Relaxed structures: I-43d Th3P4(110) on F-43m InP(110)

1 cell of Th3P4(110) on 2 of InP(110), with [1-1-1] along [1-1-2]; the film is strained by −3.8% and −3.8% in the plane and +3.9% along its normal. The learned potential PET-MAD placed the film on the substrate, for up to three pairs of terminations. DFT then relaxed up to 6 Å on each side of the interface, with the rest of the substrate held and the rest of the film rigid, and the same atoms of each slab alone.

The strained slab of I-43d Th3P4(110) alone (32 P and 24 Th atoms), relaxed in r2SCAN+rVV10:
56
Lattice="4.162 5.886 0 -4.162 5.886 0 0 0 38.4" pbc="T T F"
P 0.985 3.006 6.582
Th -1.934 6.558 7.457
P 0.788 7.065 7.536
Th -1.155 2.662 8.294
P 0.63 10.293 8.543
Th 1.986 4.761 8.717
P 1.439 2.121 9.704
P -0.666 5.097 9.747
Th 0.034 7.854 10.546
P 2.727 7.03 10.728
Th -3.127 5.62 11.241
P 2.752 4.15 11.859
Th 0.021 3.417 12.03
P -0.642 6.177 12.822
P 1.437 9.12 12.867
Th 2.105 6.356 13.683
P 0.685 1.209 13.816
Th -1.011 8.565 14.445
P 0.689 4.12 15.043
Th -2.046 4.884 15.179
P 3.555 5.089 16.043
P 1.474 8.033 16.006
Th 0.037 1.942 16.87
P -1.392 7.059 17.009
Th 1.07 5.621 17.602
P -1.395 4.15 18.235
Th 0.021 9.298 18.367
P 1.437 3.234 19.224
P 3.52 6.177 19.179
Th -2.057 6.356 20.04
P 0.685 7.095 20.174
Th -1.011 2.679 20.802
P 0.689 10.006 21.4
Th 2.116 4.884 21.536
P 1.474 2.147 22.363
P -0.607 5.089 22.4
Th 0.037 7.829 23.227
P 2.77 7.059 23.366
Th -3.092 5.621 23.959
P 2.767 4.15 24.593
Th 0.021 3.412 24.724
P -0.642 6.177 25.537
P 1.437 9.12 25.581
Th 2.099 6.343 26.366
P 0.657 1.213 26.507
Th -1.049 8.546 27.167
P 0.62 4.043 27.705
Th -2.044 4.923 27.875
P 3.527 5.061 28.675
P 1.442 8.019 28.65
Th -0.106 1.823 29.736
P -1.48 7.315 29.837
Th 0.91 5.59 30.11
P -1.33 4.122 30.904
Th 0.113 9.488 30.907
P 3.046 5.932 31.824
